Relaxed surfaces of Pb4Zr3TiO12 (I4mm)

Miller indices refer to the conventional cell with roughly a = 8.2 Å, c = 8.7 Å. A slab's termination, or an adsorbate's site, needn't be the most stable one. Unless it was free, the lattice is the bulk crystal's, which may come from another functional.

A (100) slab (24 O, 8 Pb, 2 Ti and 6 Zr atoms), relaxed in r2SCAN with the first 8 atoms held:
40
Lattice="8.1478 0 0 0 8.5596 0 0 0 23.1294" pbc="T T F"
O 4.074 2.745 11.487
Pb 2.131 4.283 11.471
Pb 6.017 4.283 11.471
O 0 2.807 11.556
O 0 7.025 11.642
O 4.074 7.087 11.574
Pb 1.943 0.003 11.659
Pb 6.205 0.003 11.659
O 0 2.852 7.547
O 4.074 2.773 7.695
Pb 2.061 4.143 7.768
Pb 6.086 4.143 7.768
O 2.028 6.874 9.313
O 6.12 6.874 9.313
Zr 0 2.307 9.436
Ti 4.074 2.258 9.421
O 4.074 0.49 9.505
O 0 4.759 9.473
O 2.1 2.738 9.594
O 6.048 2.738 9.594
O 4.074 4.851 9.554
Zr 4.074 6.862 9.621
O 0 0.363 9.661
Zr 0 6.771 9.662
Zr 4.074 2.492 13.468
Zr 0 2.583 13.509
O 4.074 4.643 13.468
O 1.974 7.018 13.535
O 6.174 7.018 13.535
O 0 0.572 13.576
O 0 4.77 13.624
O 4.074 0.479 13.657
Ti 0 6.537 13.709
Zr 4.074 6.587 13.694
O 2.046 2.594 13.817
O 6.102 2.594 13.817
O 0 7.053 15.435
Pb 2.013 8.423 15.361
Pb 6.135 8.423 15.361
O 4.074 7.132 15.583

A (100) slab with H added as an adsorbate (1 H, 24 O, 8 Pb, 2 Ti and 6 Zr atoms, net moment 0.5 μB), relaxed in r2SCAN with the first 24 atoms held:
41
Lattice="8.1478 0 0 0 8.5596 0 0 0 23.1294" pbc="T T F"
O 0 2.852 6.297
O 4.074 2.773 6.445
Pb 2.061 4.143 6.518
Pb 6.086 4.143 6.518
O 2.028 6.874 8.063
O 6.12 6.874 8.063
Zr 0 2.307 8.186
Ti 4.074 2.258 8.171
O 0 4.759 8.223
O 4.074 0.49 8.255
O 2.1 2.738 8.344
O 6.048 2.738 8.344
O 4.074 4.851 8.304
O 0 0.363 8.411
Zr 0 6.771 8.412
Zr 4.074 6.862 8.371
O 4.074 2.745 10.237
Pb 2.131 4.283 10.221
Pb 6.017 4.283 10.221
O 0 2.807 10.306
O 4.074 7.087 10.324
Pb 1.943 0.003 10.409
Pb 6.205 0.003 10.409
O 0 7.025 10.392
Zr 4.074 2.465 12.217
Zr 0 2.655 12.275
O 4.073 4.691 12.263
O 1.969 7.039 12.3
O 6.179 7.034 12.306
O 8.142 0.591 12.427
O 0.001 4.767 12.407
Ti 0 6.538 12.449
Zr 4.078 6.634 12.417
O 4.074 0.458 12.466
O 2.046 2.565 12.621
O 6.101 2.568 12.622
Pb 1.77 0.086 14.064
Pb 6.396 0.097 14.065
O 0.004 7.077 14.18
O 4.048 6.989 14.472
H 4.033 6.258 15.097

A (100) slab (24 O, 8 Pb, 2 Ti and 6 Zr atoms), relaxed in r2SCAN with the first 24 atoms held:
40
Lattice="8.1478 0 0 0 8.5596 0 0 0 23.1294" pbc="T T F"
O 0 2.852 6.297
O 4.074 2.773 6.445
Pb 2.061 4.143 6.518
Pb 6.086 4.143 6.518
O 2.028 6.874 8.063
O 6.12 6.874 8.063
Zr 0 2.307 8.186
Ti 4.074 2.258 8.171
O 0 4.759 8.223
O 4.074 0.49 8.255
O 2.1 2.738 8.344
O 6.048 2.738 8.344
O 4.074 4.851 8.304
O 0 0.363 8.411
Zr 0 6.771 8.412
Zr 4.074 6.862 8.371
O 4.074 2.745 10.237
Pb 2.131 4.283 10.221
Pb 6.017 4.283 10.221
O 0 2.807 10.306
O 4.074 7.087 10.324
Pb 1.943 0.003 10.409
Pb 6.205 0.003 10.409
O 0 7.025 10.392
Zr 4.086 2.494 12.209
O 3.916 4.64 12.22
Zr 8.139 2.613 12.251
O 1.972 7.153 12.254
O 4.372 0.494 12.428
O 7.835 0.607 12.385
O 0.172 4.753 12.385
O 6.194 6.869 12.351
O 2.038 2.388 12.504
O 6.096 2.828 12.511
Ti 0.036 6.516 12.459
Zr 4.077 6.581 12.46
Pb 6.247 8.511 14.003
O 0.102 7.025 14.183
O 3.867 7.048 14.342
Pb 2.033 8.329 14.279

A (100) slab (24 O, 8 Pb, 2 Ti and 6 Zr atoms), relaxed in HSE06+D4 with the first 24 atoms held:
40
Lattice="8.1478 0 0 0 8.5596 0 0 0 23.1294" pbc="T T F"
O 0 2.852 6.297
O 4.074 2.773 6.445
Pb 2.061 4.143 6.518
Pb 6.086 4.143 6.518
O 2.028 6.874 8.063
O 6.12 6.874 8.063
Zr 0 2.307 8.186
Ti 4.074 2.258 8.171
O 0 4.759 8.223
O 4.074 0.49 8.255
O 2.1 2.738 8.344
O 6.048 2.738 8.344
O 4.074 4.851 8.304
O 0 0.363 8.411
Zr 0 6.771 8.412
Zr 4.074 6.862 8.371
O 4.074 2.745 10.237
Pb 2.131 4.283 10.221
Pb 6.017 4.283 10.221
O 0 2.807 10.306
O 4.074 7.087 10.324
Pb 1.943 0.003 10.409
Pb 6.205 0.003 10.409
O 0 7.025 10.392
Zr 4.087 2.5 12.191
Zr 8.139 2.622 12.233
O 3.932 4.647 12.202
O 1.972 7.135 12.226
O 6.193 6.881 12.327
O 4.357 0.515 12.414
O 7.833 0.636 12.381
O 6.098 2.838 12.445
O 0.156 4.757 12.368
Ti 0.036 6.504 12.428
Zr 4.083 6.574 12.432
O 2.039 2.424 12.452
Pb 6.267 8.499 13.973
O 0.099 7.026 14.135
Pb 2.045 8.314 14.234
O 3.858 7.039 14.3

A (100) slab with H added as an adsorbate (1 H, 24 O, 8 Pb, 2 Ti and 6 Zr atoms, net moment 1 μB), relaxed in HSE06+D4 with the first 24 atoms held:
41
Lattice="8.1478 0 0 0 8.5596 0 0 0 23.1294" pbc="T T F"
O 0 2.852 6.297
O 4.074 2.773 6.445
Pb 2.061 4.143 6.518
Pb 6.086 4.143 6.518
O 2.028 6.874 8.063
O 6.12 6.874 8.063
Zr 0 2.307 8.186
Ti 4.074 2.258 8.171
O 0 4.759 8.223
O 4.074 0.49 8.255
O 2.1 2.738 8.344
O 6.048 2.738 8.344
O 4.074 4.851 8.304
O 0 0.363 8.411
Zr 0 6.771 8.412
Zr 4.074 6.862 8.371
O 4.074 2.745 10.237
Pb 2.131 4.283 10.221
Pb 6.017 4.283 10.221
O 0 2.807 10.306
O 4.074 7.087 10.324
Pb 1.943 0.003 10.409
Pb 6.205 0.003 10.409
O 0 7.025 10.392
Zr 4.073 2.468 12.188
O 4.075 4.709 12.209
O 1.964 7.02 12.222
O 6.185 7.014 12.224
O 0 0.592 12.279
Zr 0 2.661 12.27
O 4.062 0.485 12.366
O 8.147 4.781 12.361
Ti 8.145 6.54 12.385
Zr 4.08 6.646 12.408
O 2.045 2.596 12.507
O 6.101 2.59 12.504
Pb 1.699 0.138 14.04
Pb 6.496 0.17 14.061
O 0.006 7.126 14.113
O 4.039 6.943 14.435
H 4.013 6.228 15.071

A (100) slab (36 O, 12 Pb, 3 Ti and 9 Zr atoms), relaxed in r2SCAN+rVV10:
60
Lattice="8.1301 0 0 0 8.4852 0 0 0 27.1807" pbc="T T F"
O 0 2.895 7.504
O 4.065 2.843 7.675
Pb 2.001 4.133 7.652
Pb 6.129 4.133 7.652
O 2.036 6.671 9.201
O 6.094 6.671 9.201
Zr 0 2.311 9.442
Ti 4.065 2.303 9.404
O 4.065 0.514 9.451
O 2.096 2.76 9.512
O 6.034 2.76 9.512
O 0 0.347 9.557
O 0 4.69 9.556
Zr 4.065 6.921 9.587
O 4.065 4.798 9.687
Zr 0 6.75 9.671
Pb 2.247 4.425 11.189
Pb 5.883 4.425 11.189
O 0 2.509 11.539
O 4.065 2.71 11.47
O 4.065 6.962 11.535
O 0 6.94 11.65
Pb 1.858 0.386 11.869
Pb 6.272 0.386 11.869
O 0 0.476 13.59
O 4.065 0.464 13.59
O 2.017 2.357 13.59
O 6.113 2.357 13.59
Zr 4.065 2.574 13.59
Zr 0 2.772 13.59
O 4.065 4.713 13.59
O 0 4.837 13.59
Ti 0 6.638 13.59
Zr 4.065 6.744 13.59
O 1.946 7.052 13.59
O 6.184 7.052 13.59
Pb 1.858 0.386 15.312
Pb 6.272 0.386 15.312
O 0 6.94 15.531
O 0 2.509 15.642
O 4.065 6.962 15.646
O 4.065 2.71 15.711
Pb 2.247 4.425 15.992
Pb 5.883 4.425 15.992
O 4.065 4.798 17.494
Zr 0 6.75 17.51
O 0 0.347 17.623
O 0 4.69 17.625
Zr 4.065 6.921 17.594
O 4.065 0.514 17.73
Zr 0 2.311 17.738
O 2.096 2.76 17.669
O 6.034 2.76 17.669
Ti 4.065 2.303 17.776
O 2.036 6.671 17.98
O 6.094 6.671 17.98
O 4.065 2.843 19.505
Pb 2.001 4.133 19.529
Pb 6.129 4.133 19.529
O 0 2.895 19.677

A (100) slab (36 O, 12 Pb, 3 Ti and 9 Zr atoms), relaxed in r2SCAN+rVV10 with the first 20 atoms held:
60
Lattice="8.1301 0 0 0 8.4852 0 0 0 25.25" pbc="T T F"
O 4.065 2.717 11.577
O 0 2.779 11.645
Pb 2.12 4.263 11.565
Pb 6.01 4.263 11.565
Pb 1.945 0.021 11.74
Pb 6.185 0.021 11.74
O 0 6.96 11.728
O 4.065 7.022 11.66
O 4.065 0.444 13.685
O 0 0.486 13.685
Zr 4.065 2.416 13.685
Zr 0 2.461 13.685
O 2.04 2.779 13.685
O 6.09 2.779 13.685
O 4.065 4.686 13.685
O 0 4.828 13.685
Ti 0 6.582 13.685
Zr 4.065 6.659 13.685
O 1.957 6.96 13.685
O 6.173 6.96 13.685
O 0.489 2.316 7.599
O 4.601 6.623 7.591
O 7.96 7.207 7.63
Pb 6.006 8.366 7.567
Pb 1.618 0.256 7.694
Pb 1.968 4.029 7.659
Pb 5.651 4.419 7.737
O 3.918 2.814 7.777
O 7.827 4.628 9.391
O 3.763 0.512 9.475
O 2.017 6.631 9.533
Ti 4.027 2.295 9.589
O 5.996 2.373 9.568
Zr 8.047 2.415 9.588
Zr 8.096 6.622 9.585
Zr 4.04 6.723 9.569
O 0.394 0.44 9.7
O 2.092 2.929 9.696
O 4.443 4.74 9.664
O 6.114 7.316 9.722
Pb 1.939 0.17 15.484
Pb 6.176 0.181 15.474
O 8.125 7.01 15.665
O 4.076 7.082 15.743
O 0.004 2.369 15.8
O 4.065 2.367 15.811
Pb 6.022 4.449 16.281
Pb 2.104 4.455 16.287
O 4.066 4.739 17.545
Ti 4.063 2.236 17.601
Zr 8.126 6.789 17.649
Zr 0 2.367 17.728
O 0.001 4.626 17.653
Zr 4.067 6.833 17.691
O 2.14 2.624 17.814
O 5.992 2.622 17.81
O 0.003 0.376 17.937
O 4.064 0.481 17.925
O 2.03 6.698 17.853
O 6.1 6.698 17.875

A (310) slab (60 O, 20 Pb, 5 Ti and 15 Zr atoms), relaxed in r2SCAN+rVV10 with the first 36 atoms held:
100
Lattice="8.4852 0 0 -4.2426 12.8547 0 0 0 27.8457" pbc="T T F"
Pb 4.222 0.111 11.937
O -0.444 6.427 11.992
Zr 1.827 6.427 11.992
O 3.799 6.427 11.992
Zr 6.069 6.427 11.992
Pb 4.222 12.744 12.048
O 1.464 1.926 12.642
O 5.768 1.952 12.563
O 1.464 8.349 12.633
O -2.717 8.427 12.659
Pb 4.222 3.801 13.167
Ti -2.34 10.284 13.278
O -0.586 10.284 13.278
Zr 1.781 10.284 13.278
O 3.757 10.284 13.278
Pb -0.021 3.912 13.388
O 5.706 5.787 13.914
O -2.717 12.14 13.897
O 1.464 12.219 13.923
O 1.525 5.761 13.992
Pb 4.222 7.823 14.508
Zr 1.827 1.285 14.563
O 3.799 1.285 14.563
Zr 6.069 1.285 14.563
O 8.041 1.285 14.563
Pb -0.021 7.602 14.619
O -2.717 9.665 15.134
O 5.706 3.207 15.204
O 1.525 3.286 15.23
O 1.464 9.639 15.213
Pb 4.222 11.514 15.738
O -0.486 5.142 15.849
Ti 1.903 5.142 15.849
O 3.657 5.142 15.849
Zr 6.024 5.142 15.849
Pb -0.021 11.625 15.959
O 0.816 6.864 7.51
O 1.742 12.753 7.718
O 6.317 5.956 7.914
O 3.734 7.758 7.922
Zr 5.657 7.797 8.24
Pb 4.273 1.148 8.28
Pb -0.343 1.603 8.387
Ti 1.932 7.891 8.369
O -2.252 9.715 8.45
O 1.356 9.61 8.692
O 5.965 2.866 8.845
O 1.191 3.315 8.792
Pb -0.049 5.346 8.997
Pb 4.68 4.718 9.085
Zr 1.863 11.552 9.245
O 3.868 11.395 9.43
O -0.492 11.919 9.425
Zr -2.469 11.443 9.495
O 1.386 0.621 9.908
O 1.663 7.219 10.061
O 5.696 7.415 10.162
O 5.903 0.58 10.344
O 3.786 2.441 10.603
Zr 1.787 2.62 10.611
O -0.549 2.401 10.725
Ti 6.151 2.448 10.729
Pb -0.05 9.118 10.736
Pb 4.058 8.994 11.067
O 5.787 4.458 11.183
O 1.426 10.831 11.301
O -2.628 10.828 11.388
O 1.558 4.445 11.513
O 1.705 7.001 16.432
O 5.543 7.121 16.404
O 5.748 0.613 16.515
O 1.514 0.816 16.565
Pb -0.1 2.832 16.888
Pb 4.169 2.128 17.123
O -0.419 8.93 17.232
Zr 1.692 8.898 17.177
Zr -2.392 9.029 17.225
O 3.745 9.275 17.197
O 1.6 4.35 17.666
O 1.366 11.056 17.658
O 5.762 4.727 17.917
O -2.553 10.968 17.867
Pb 4.136 6.625 18.235
O 3.773 12.537 18.339
Zr 1.673 0.126 18.395
O 3.663 0.162 18.394
Ti 1.989 12.807 18.529
O 6.089 1.847 18.915
O 5.532 8.221 18.997
O 1.824 8.891 19.235
O 1.271 1.9 19.356
Pb 3.828 10.083 19.441
Zr 1.915 3.776 19.532
Zr 5.73 3.68 19.595
Pb 0.173 10.481 19.592
O 3.825 3.79 19.997
O 1.748 11.971 20.079
O 1.08 5.118 20.621
Pb -0.524 6.481 20.711
O 6.739 4.752 20.835

A (310) slab (60 O, 20 Pb, 5 Ti and 15 Zr atoms), relaxed in r2SCAN+rVV10 with the first 36 atoms held:
100
Lattice="8.4852 0 0 -4.2426 12.8547 0 0 0 27.9505" pbc="T T F"
Pb 4.222 0.111 12.016
O -0.444 6.427 12.071
Zr 1.827 6.427 12.071
O 3.799 6.427 12.071
Zr 6.069 6.427 12.071
Pb 4.222 12.744 12.126
O 5.768 1.952 12.642
O 1.464 1.926 12.721
O 1.464 8.349 12.711
O -2.717 8.427 12.738
Pb 4.222 3.801 13.246
Ti -2.34 10.284 13.356
O -0.586 10.284 13.356
Zr 1.781 10.284 13.356
O 3.757 10.284 13.356
Pb -0.021 3.912 13.467
O 5.706 5.787 13.992
O -2.717 12.14 13.975
O 1.464 12.219 14.001
O 1.525 5.761 14.071
Zr 1.827 1.285 14.642
O 3.799 1.285 14.642
Zr 6.069 1.285 14.642
O 8.041 1.285 14.642
Pb 4.222 7.823 14.587
Pb -0.021 7.602 14.697
O -2.717 9.665 15.213
O 5.706 3.207 15.282
O 1.525 3.286 15.309
O 1.464 9.639 15.291
Pb 4.222 11.514 15.817
O -0.486 5.142 15.927
Ti 1.903 5.142 15.927
O 3.657 5.142 15.927
Zr 6.024 5.142 15.927
Pb -0.021 11.625 16.038
O 5.639 6.264 7.368
O -2.45 12.829 7.787
O 3.008 7.181 7.908
O -0.111 7.514 7.91
Zr -2.031 7.754 8.24
Pb -0.004 1.154 8.256
Pb 4.011 1.261 8.524
Ti 1.583 7.988 8.501
O 1.617 9.822 8.572
O -2.593 9.648 8.733
O 1.189 3.014 8.806
Pb 4.202 5.421 8.754
O 6.08 3.381 9.043
Pb -0.423 4.604 9.321
Zr -2.417 11.594 9.321
O -0.362 11.965 9.447
O 3.822 11.562 9.532
Zr 1.83 11.536 9.577
O 5.943 0.74 10.061
O 5.904 7.114 10.064
O 1.499 7.413 10.237
O 1.311 0.594 10.332
O 3.739 2.3 10.555
Ti 6.121 2.664 10.72
Zr 1.74 2.589 10.758
Pb 4.321 9.156 10.847
O -0.556 2.758 10.903
Pb -0.208 8.871 11.119
O 1.541 4.494 11.45
O 1.461 10.855 11.377
O -2.656 10.857 11.475
O 5.766 4.42 11.555
O 1.437 7.008 16.473
O 5.886 7.1 16.512
O 1.53 0.836 16.631
O 5.801 0.726 16.651
Pb -0.12 2.639 16.908
Pb 4.035 2.563 17.02
O 3.852 9.055 17.106
Zr -2.483 8.981 17.246
Zr 1.897 9.046 17.317
O -0.396 9.121 17.435
O -2.896 11.079 17.621
O 5.809 4.088 17.755
O 1.501 4.516 17.809
O 1.759 11.043 17.936
Ti 6.142 0.067 18.346
Pb 0.093 6.681 18.391
O -0.472 12.464 18.36
Zr 1.833 0.121 18.633
O 7.909 0.148 18.57
O 1.836 7.937 19.013
O 5.548 1.569 19.326
O -2.505 8.953 19.281
O 2.026 2.007 19.359
Zr 5.921 3.509 19.617
Pb 4.292 10.417 19.625
Zr 1.338 3.846 19.692
Pb -0.655 10.413 19.667
O -0.607 3.747 19.97
O -2.507 11.736 20.224
O 4.486 4.607 20.294
Pb 3.484 6.642 20.43
O 1.765 5.427 20.723

A (100) slab (60 O, 20 Pb, 5 Ti and 15 Zr atoms), relaxed in r2SCAN+rVV10 with the first 40 atoms held:
100
Lattice="8.1301 0 0 0 8.4852 0 0 0 33.38" pbc="T T F"
O 4.065 0.444 13.685
O 0 0.486 13.685
Zr 4.065 2.416 13.685
Zr 0 2.461 13.685
O 2.04 2.779 13.685
O 6.09 2.779 13.685
O 4.065 4.686 13.685
O 0 4.828 13.685
Ti 0 6.582 13.685
Zr 4.065 6.659 13.685
O 1.957 6.96 13.685
O 6.173 6.96 13.685
Pb 1.945 0.021 15.63
Pb 6.185 0.021 15.63
O 0 6.96 15.642
O 0 2.779 15.725
O 4.065 7.022 15.71
O 4.065 2.717 15.793
Pb 2.12 4.263 15.805
Pb 6.01 4.263 15.805
O 0 0.444 17.75
O 4.065 0.586 17.75
Ti 4.065 2.34 17.75
Zr 0 2.416 17.75
O 2.108 2.717 17.75
O 6.022 2.717 17.75
O 0 4.686 17.75
O 4.065 4.728 17.75
Zr 0 6.659 17.75
Zr 4.065 6.704 17.75
O 2.025 7.022 17.75
O 6.105 7.022 17.75
O 4.065 2.717 19.707
Pb 2.12 4.263 19.695
Pb 6.01 4.263 19.695
O 0 2.779 19.775
O 4.065 7.022 19.79
Pb 1.945 0.021 19.87
Pb 6.185 0.021 19.87
O 0 6.96 19.858
O 0.496 2.368 7.619
O 4.607 6.654 7.594
O 7.965 7.263 7.626
Pb 6.005 8.413 7.568
Pb 1.622 0.314 7.702
Pb 1.97 4.095 7.687
Pb 5.66 4.465 7.739
O 3.91 2.851 7.784
O 7.784 4.674 9.389
O 3.726 0.551 9.486
O 2.007 6.638 9.547
Ti 4.003 2.338 9.583
O 5.983 2.393 9.587
Zr 8.027 2.476 9.594
Zr 8.076 6.667 9.579
Zr 4.028 6.773 9.564
O 0.415 0.489 9.715
O 2.096 3.026 9.719
O 4.476 4.784 9.67
O 6.112 7.403 9.706
O 4.058 2.742 11.581
O 0.089 2.788 11.63
Pb 5.882 4.337 11.605
O 4.179 6.97 11.639
Pb 2.06 4.308 11.666
O 8.125 6.959 11.717
Pb 1.813 0.085 11.755
Pb 6.101 0.059 11.788
O 2.033 2.522 21.673
O 6.1 2.666 21.67
Zr 4.065 2.497 21.83
Zr 8.124 2.594 21.849
O 4.017 4.667 21.762
O 0.054 4.811 21.832
Zr 4.059 6.629 21.821
Ti 8.125 6.568 21.803
O 6.188 6.931 21.815
O 1.958 7.021 21.805
O 4.181 0.442 21.875
O 8.088 0.516 21.886
Pb 6.134 0.246 23.483
Pb 1.852 0.264 23.502
O 0.03 6.982 23.786
O 0.019 2.434 23.944
O 4.081 2.448 23.946
O 4.078 6.997 23.873
Pb 2.107 4.541 24.541
Pb 6.024 4.54 24.54
Ti 4.068 2.277 25.738
O 0.007 4.645 25.839
O 4.072 4.755 25.769
Zr 0.003 6.862 25.773
Zr 4.066 6.897 25.824
Zr 0.001 2.406 25.877
O 4.074 0.511 26.047
O 2.149 2.651 25.977
O 5.999 2.65 25.978
O 2.034 6.677 26.007
O 6.106 6.68 26.002
O 0.022 0.407 26.092
